Relaxed surfaces of ZnMnTe2 (R3m)

Miller indices refer to the conventional cell with roughly a = 4.4 Å, c = 21.4 Å. A slab's termination, or an adsorbate's site, needn't be the most stable one. Unless it was free, the lattice is the bulk crystal's, which may come from another functional.

A (11-20) slab (10 Mn, 20 Te and 10 Zn atoms), relaxed in r2SCAN+rVV10:
40
Lattice="7.5032 0 0 -2.504 14.3964 0 0 0 23.0159" pbc="T T F"
Te 0.047 2.672 6.861
Te 2.547 9.87 6.861
Te 5.033 6.4 7.018
Te 0.03 13.598 7.018
Zn 0.294 0.263 7.731
Mn 5.347 3.853 7.744
Zn 2.794 7.461 7.731
Mn 0.343 11.052 7.744
Mn 1.077 3.538 9.199
Mn 3.576 10.737 9.199
Te 3.606 2.599 9.331
Zn 6.134 7.141 9.276
Te -1.397 9.797 9.331
Zn 1.13 14.339 9.276
Te 1.15 6.278 9.352
Te 3.649 13.477 9.352
Te -0.087 2.619 11.508
Mn 4.883 3.563 11.508
Te 4.929 6.294 11.508
Zn 2.411 7.152 11.508
Te 2.413 9.817 11.508
Mn -0.121 10.761 11.508
Te -0.074 13.492 11.508
Zn 4.91 14.35 11.508
Te 3.606 2.599 13.684
Te 1.15 6.278 13.664
Zn 6.134 7.141 13.74
Te -1.397 9.797 13.684
Te 3.649 13.477 13.664
Zn 1.13 14.339 13.74
Mn 1.077 3.538 13.816
Mn 3.576 10.737 13.816
Zn 0.294 0.263 15.285
Mn 5.347 3.853 15.272
Zn 2.794 7.461 15.285
Mn 0.343 11.052 15.272
Te 5.033 6.4 15.998
Te 0.03 13.598 15.998
Te 0.047 2.672 16.155
Te 2.547 9.87 16.155

A (01-18) slab (10 Mn, 20 Te and 10 Zn atoms), relaxed in r2SCAN+rVV10 with the first 8 atoms held:
40
Lattice="8.682 0 0 -4.2701 12.3758 0 0 0 23.1448" pbc="T T F"
Te 0.014 7.788 11.531
Te 4.355 7.788 11.531
Te -0.015 1.654 11.614
Te 4.326 1.654 11.614
Zn 2.158 3.18 11.578
Zn 6.499 3.18 11.578
Mn -2.146 9.38 11.597
Mn 2.195 9.38 11.597
Te 0.035 1.434 6.875
Te 4.376 1.434 6.875
Te 0.02 7.641 7.11
Te 4.361 7.641 7.11
Mn 2.216 2.663 7.756
Mn 6.557 2.663 7.756
Zn -2.151 8.852 7.819
Zn 2.19 8.852 7.819
Mn -0.026 0.18 9.264
Mn 4.315 0.18 9.264
Zn 0.012 6.267 9.346
Zn 4.353 6.267 9.346
Te -2.137 10.927 9.36
Te 2.204 10.927 9.36
Te 2.182 4.737 9.451
Te 6.523 4.737 9.451
Te 2.151 4.723 13.747
Te 6.492 4.723 13.747
Te -2.135 11.025 13.728
Te 2.206 11.025 13.728
Zn -0.034 0.181 13.87
Zn 4.307 0.181 13.87
Mn -0.012 6.352 13.863
Mn 4.329 6.352 13.863
Zn -2.143 9.011 15.35
Zn 2.198 9.011 15.35
Mn 2.114 2.647 15.432
Mn 6.455 2.647 15.432
Te 0.027 7.847 16.122
Te 4.368 7.847 16.122
Te -0.056 1.344 16.215
Te 4.285 1.344 16.215

A (0001) slab (4 Mn, 8 Te and 4 Zn atoms), relaxed in r2SCAN+rVV10 with the first 8 atoms held:
16
Lattice="4.3679 0 0 0 7.5032 0 0 0 26.0351" pbc="T T F"
Te 2.184 1.255 10.838
Te 0 5.006 10.838
Zn 0 2.497 11.697
Zn 2.184 6.249 11.697
Te 0 2.497 14.338
Te 2.184 6.248 14.338
Mn 2.184 3.749 15.318
Mn 0 7.5 15.318
Te 0 0 7.123
Te 2.184 3.751 7.123
Mn 2.184 1.235 8.072
Mn 0 4.987 8.072
Zn 2.184 0.699 17.109
Zn 0 4.45 17.109
Te 2.184 3.22 18.036
Te 0 6.971 18.036

A (01-15) slab (6 Mn, 12 Te and 6 Zn atoms, net moment 0.5 μB), relaxed in r2SCAN+rVV10 with the first 12 atoms held:
24
Lattice="4.3679 0 0 -2.184 9.5337 0 0 0 30.2207" pbc="T T F"
Te 2.184 7.521 11.448
Mn 0 5.961 11.751
Te 2.184 1.445 12.805
Zn 2.184 9.515 13.18
Te 0 5.061 14.28
Mn 2.184 3.501 14.583
Te 2.184 8.519 15.638
Zn 0 7.055 16.013
Te 2.184 2.601 17.113
Mn 0 1.041 17.416
Te 0 6.059 18.47
Zn 2.184 4.595 18.845
Te 2.184 6.446 7.114
Zn 0 5.498 8.103
Te 2.184 0.531 8.375
Mn 2.184 8.531 8.867
Te 0 3.827 10.095
Zn 2.184 2.303 10.237
Te 2.184 9.518 19.918
Mn 0 8.02 20.395
Zn 0 2.347 20.892
Te 2.184 3.642 21.384
Mn 2.184 6.45 21.548
Te 0 7.149 22.894
